Relaxed structures: R-3 MgPSe3(0001) on Fm-3m Li2Te(110)

4 cells of MgPSe3(0001) on 5 of Li2Te(110), with [1-210] along [001]; the film is strained by +3.5% and +1.4% in the plane and −1.3% along its normal. The learned potential PET-MAD placed the film on the substrate, for up to three pairs of terminations. DFT then relaxed up to 6 Å on each side of the interface, with the rest of the substrate held and the rest of the film rigid, and the same atoms of each slab alone.

The interface (80 Li, 24 Mg, 24 P, 72 Se and 40 Te atoms), relaxed in r2SCAN+rVV10:
240
Lattice="0 6.484 0 -22.9245 0 0 0 0 50.4" pbc="T T F"
Te -20.623 3.242 7.34
Te -16.039 3.242 7.34
Te -11.454 3.242 7.34
Te -6.869 3.242 7.34
Te -2.284 3.242 7.34
Li -22.916 1.809 7.513
Li -18.331 1.809 7.513
Li -13.746 1.809 7.513
Li -9.161 1.809 7.513
Li -4.576 1.809 7.513
Li -22.918 4.674 7.515
Li -18.333 4.674 7.515
Li -13.748 4.674 7.515
Li -9.163 4.674 7.515
Li -4.578 4.674 7.515
Te -22.922 0 9.601
Te -18.337 0 9.601
Te -13.752 0 9.601
Te -9.167 0 9.601
Te -4.582 0 9.601
Li -20.631 1.647 9.619
Li -16.046 1.647 9.619
Li -11.461 1.647 9.619
Li -6.876 1.647 9.619
Li -2.291 1.647 9.619
Li -20.631 4.837 9.614
Li -16.046 4.837 9.614
Li -11.461 4.837 9.614
Li -6.877 4.837 9.614
Li -2.292 4.837 9.614
Li -18.34 1.621 11.908
Li -13.755 1.621 11.908
Li -9.17 1.621 11.908
Li -4.585 1.621 11.908
Li 0 1.621 11.908
Te -20.632 3.242 11.908
Te -16.047 3.242 11.908
Te -11.462 3.242 11.908
Te -6.877 3.242 11.908
Te -2.292 3.242 11.908
Li -18.34 4.863 11.908
Li -13.755 4.863 11.908
Li -9.17 4.863 11.908
Li -4.585 4.863 11.908
Li 0 4.863 11.908
Te -18.34 0 14.201
Te -13.755 0 14.201
Te -9.17 0 14.201
Te -4.585 0 14.201
Te 0 0 14.201
Li -20.632 1.621 14.201
Li -16.047 1.621 14.201
Li -11.462 1.621 14.201
Li -6.877 1.621 14.201
Li -2.292 1.621 14.201
Li -20.632 4.863 14.201
Li -16.047 4.863 14.201
Li -11.462 4.863 14.201
Li -6.877 4.863 14.201
Li -2.292 4.863 14.201
Li -18.34 1.621 16.493
Li -13.755 1.621 16.493
Li -9.17 1.621 16.493
Li -4.585 1.621 16.493
Li 0 1.621 16.493
Te -20.632 3.242 16.493
Te -16.047 3.242 16.493
Te -11.462 3.242 16.493
Te -6.877 3.242 16.493
Te -2.292 3.242 16.493
Li -18.34 4.863 16.493
Li -13.755 4.863 16.493
Li -9.17 4.863 16.493
Li -4.585 4.863 16.493
Li 0 4.863 16.493
Te -18.34 0 18.786
Te -13.755 0 18.786
Te -9.17 0 18.786
Te -4.585 0 18.786
Te 0 0 18.786
Li -20.632 1.621 18.786
Li -16.047 1.621 18.786
Li -11.462 1.621 18.786
Li -6.877 1.621 18.786
Li -2.292 1.621 18.786
Li -20.632 4.863 18.786
Li -16.047 4.863 18.786
Li -11.462 4.863 18.786
Li -6.877 4.863 18.786
Li -2.292 4.863 18.786
Li -0.003 1.625 21.035
Li -0.003 4.861 21.042
Li -18.331 1.613 21.057
Li -13.762 1.616 21.064
Li -9.169 1.614 21.065
Li -4.599 1.613 21.056
Te -20.63 3.249 21.097
Te -16.05 3.238 21.111
Te -11.465 3.234 21.106
Te -6.881 3.238 21.111
Te -2.3 3.249 21.097
Li -18.341 4.872 21.059
Li -13.769 4.871 21.056
Li -9.162 4.87 21.057
Li -4.59 4.871 21.057
Li -20.636 1.427 23.132
Li -2.297 1.422 23.124
Li -11.467 5.079 23.098
Li -16.06 5.038 23.194
Li -6.872 5.03 23.206
Te -0.004 6.471 23.229
Te -13.764 0.022 23.278
Te -9.17 0.018 23.281
Li -16.048 1.485 23.291
Li -11.467 1.5 23.323
Li -6.887 1.478 23.279
Li -20.648 4.998 23.276
Li -2.286 4.994 23.285
Te -18.346 6.481 23.273
Te -4.588 6.478 23.268
Se -15.463 1.57 26.406
Se -7.554 1.587 26.397
Se -17.25 4.745 26.446
Se -5.747 4.75 26.443
Se -11.499 1.429 26.513
Se -13.352 4.698 26.53
Se -9.682 4.683 26.523
Se -21.122 4.823 26.537
Se -1.897 4.844 26.53
Se -3.844 1.639 26.579
Se -0.033 1.594 26.623
Se -19.179 1.651 26.582
P -17.278 2.643 27.101
P -5.735 2.647 27.099
P -11.511 5.774 27.086
P -0.043 5.924 27.088
Mg -15.339 5.841 28.133
Mg -7.677 5.845 28.1
Mg -13.405 2.567 28.194
Mg -9.611 2.568 28.217
Mg -19.15 5.898 28.171
Mg -3.865 5.904 28.194
Mg -21.054 2.667 28.326
Mg -1.959 2.67 28.293
P -17.229 2.633 29.306
P -5.784 2.639 29.303
P -11.508 5.818 29.295
P -0.045 5.891 29.311
Se -7.641 3.694 29.848
Se -21.102 0.418 29.918
Se -13.364 0.404 29.857
Se -9.634 0.379 29.851
Se -1.895 0.449 29.919
Se -17.239 0.497 29.858
Se -5.809 0.503 29.855
Se -19.039 3.74 29.927
Se -15.358 3.662 29.852
Se -11.522 3.709 29.919
Se -3.956 3.719 29.92
Se -0.064 3.781 29.936
Se -19.22 1.514 33.175
Se -15.314 1.471 33.174
Se -7.758 1.514 33.175
Se -3.852 1.471 33.174
Se -11.463 1.551 33.175
Se 0 1.551 33.175
Se -21.045 4.713 33.174
Se -9.583 4.713 33.174
Se -17.194 4.793 33.175
Se -13.489 4.756 33.175
Se -5.731 4.793 33.175
Se -2.027 4.756 33.175
P -21.063 2.588 33.757
P -9.601 2.588 33.757
P -15.332 5.83 33.757
P -3.869 5.83 33.757
Mg -17.236 2.591 34.84
Mg -5.774 2.591 34.84
Mg -11.505 5.833 34.84
Mg -0.043 5.833 34.84
Mg -13.424 2.588 34.88
Mg -1.962 2.588 34.88
Mg -19.155 5.83 34.88
Mg -7.693 5.83 34.88
P -21.064 2.591 35.968
P -9.601 2.591 35.968
P -15.332 5.833 35.968
P -3.87 5.833 35.968
Se -17.175 0.425 36.546
Se -13.47 0.387 36.546
Se -5.713 0.425 36.546
Se -2.008 0.387 36.546
Se -19.201 3.629 36.546
Se -7.739 3.629 36.546
Se -22.907 3.667 36.546
Se -11.444 3.667 36.546
Se -21.077 0.466 36.551
Se -9.614 0.466 36.551
Se -15.345 3.708 36.551
Se -3.883 3.708 36.551
Se -19.148 1.44 39.796
Se -7.686 1.44 39.796
Se -15.289 1.521 39.798
Se -11.584 1.494 39.796
Se -3.826 1.521 39.798
Se -0.121 1.494 39.796
Se -17.315 4.736 39.796
Se -13.417 4.682 39.796
Se -5.853 4.736 39.796
Se -1.955 4.682 39.796
Se -21.02 4.763 39.798
Se -9.557 4.763 39.798
P -13.429 2.559 40.381
P -1.966 2.559 40.381
P -19.16 5.801 40.381
P -7.698 5.801 40.381
Mg -21.067 2.561 41.468
Mg -17.254 2.558 41.487
Mg -9.605 2.561 41.468
Mg -5.792 2.558 41.487
Mg -15.336 5.803 41.468
Mg -11.523 5.8 41.487
Mg -3.874 5.803 41.468
Mg -0.061 5.8 41.487
P -13.428 2.554 42.589
P -1.966 2.554 42.589
P -19.159 5.796 42.589
P -7.697 5.796 42.589
Se -21.009 0.375 43.161
Se -17.305 0.364 43.166
Se -13.434 0.431 43.171
Se -9.547 0.375 43.161
Se -5.843 0.364 43.166
Se -1.972 0.431 43.171
Se -15.278 3.617 43.161
Se -11.574 3.606 43.166
Se -3.815 3.617 43.161
Se -0.112 3.606 43.166
Se -19.166 3.673 43.171
Se -7.703 3.673 43.171

The strained slab of R-3 MgPSe3(0001) alone (24 Mg, 24 P and 72 Se atoms), relaxed in r2SCAN+rVV10:
120
Lattice="0 6.484 0 -22.9245 0 0 0 0 30.24" pbc="T T F"
Se -11.513 1.5 6.812
Se -0.051 1.5 6.812
Se -19.101 1.566 6.816
Se -15.4 1.557 6.814
Se -7.638 1.566 6.816
Se -3.938 1.557 6.814
Se -17.244 4.742 6.812
Se -5.782 4.742 6.812
Se -21.131 4.799 6.814
Se -13.37 4.808 6.816
Se -9.669 4.799 6.814
Se -1.907 4.808 6.816
P -17.248 2.619 7.393
P -5.786 2.619 7.393
P -11.517 5.861 7.393
P -0.055 5.861 7.393
Mg -21.072 2.618 8.51
Mg -13.422 2.616 8.494
Mg -9.61 2.618 8.51
Mg -1.96 2.616 8.494
Mg -19.154 5.859 8.494
Mg -15.341 5.861 8.51
Mg -7.691 5.858 8.494
Mg -3.878 5.861 8.51
P -17.246 2.618 9.602
P -5.784 2.618 9.602
P -11.515 5.86 9.602
P -0.053 5.86 9.602
Se -21.119 0.421 10.182
Se -13.362 0.441 10.185
Se -9.657 0.421 10.182
Se -1.899 0.441 10.185
Se -17.256 0.496 10.186
Se -5.794 0.496 10.186
Se -19.093 3.683 10.185
Se -15.388 3.663 10.182
Se -11.525 3.738 10.186
Se -7.63 3.683 10.185
Se -3.926 3.663 10.182
Se -0.062 3.738 10.186
Se -19.234 1.504 13.433
Se -15.328 1.461 13.431
Se -11.476 1.54 13.433
Se -7.772 1.504 13.433
Se -3.865 1.461 13.431
Se -0.014 1.54 13.433
Se -21.059 4.703 13.431
Se -13.503 4.746 13.433
Se -9.596 4.703 13.431
Se -2.041 4.746 13.433
Se -17.207 4.782 13.433
Se -5.745 4.782 13.433
P -21.076 2.578 14.014
P -9.614 2.578 14.014
P -15.345 5.82 14.014
P -3.883 5.82 14.014
Mg -17.25 2.58 15.098
Mg -13.438 2.577 15.137
Mg -5.788 2.58 15.098
Mg -1.975 2.577 15.137
Mg -19.169 5.819 15.137
Mg -11.519 5.822 15.098
Mg -7.706 5.819 15.137
Mg -0.056 5.822 15.098
P -21.077 2.58 16.225
P -9.615 2.58 16.225
P -15.346 5.822 16.225
P -3.884 5.822 16.225
Se -17.189 0.414 16.804
Se -13.484 0.377 16.803
Se -5.727 0.414 16.804
Se -2.021 0.377 16.803
Se -21.09 0.455 16.808
Se -9.628 0.455 16.808
Se -19.215 3.619 16.803
Se -7.752 3.619 16.803
Se -22.92 3.656 16.804
Se -15.359 3.697 16.808
Se -11.458 3.656 16.804
Se -3.897 3.697 16.808
Se -19.162 1.429 20.053
Se -7.7 1.429 20.053
Se -15.302 1.51 20.055
Se -11.597 1.484 20.053
Se -3.84 1.51 20.055
Se -0.135 1.484 20.053
Se -17.328 4.726 20.053
Se -13.431 4.671 20.053
Se -5.866 4.726 20.053
Se -1.969 4.671 20.053
Se -21.033 4.752 20.055
Se -9.571 4.752 20.055
P -13.443 2.548 20.639
P -1.98 2.548 20.639
P -19.174 5.79 20.639
P -7.711 5.79 20.639
Mg -17.268 2.547 21.745
Mg -5.806 2.547 21.745
Mg -21.081 2.551 21.726
Mg -9.619 2.551 21.726
Mg -15.35 5.793 21.726
Mg -11.537 5.79 21.745
Mg -3.888 5.793 21.726
Mg -0.075 5.79 21.745
P -13.442 2.544 22.847
P -1.98 2.544 22.847
P -19.173 5.786 22.847
P -7.711 5.786 22.847
Se -21.023 0.364 23.419
Se -17.319 0.353 23.424
Se -13.448 0.42 23.428
Se -9.56 0.364 23.419
Se -5.857 0.353 23.424
Se -1.986 0.42 23.428
Se -15.291 3.606 23.419
Se -11.588 3.595 23.424
Se -3.829 3.606 23.419
Se -0.126 3.595 23.424
Se -19.179 3.662 23.428
Se -7.717 3.662 23.428
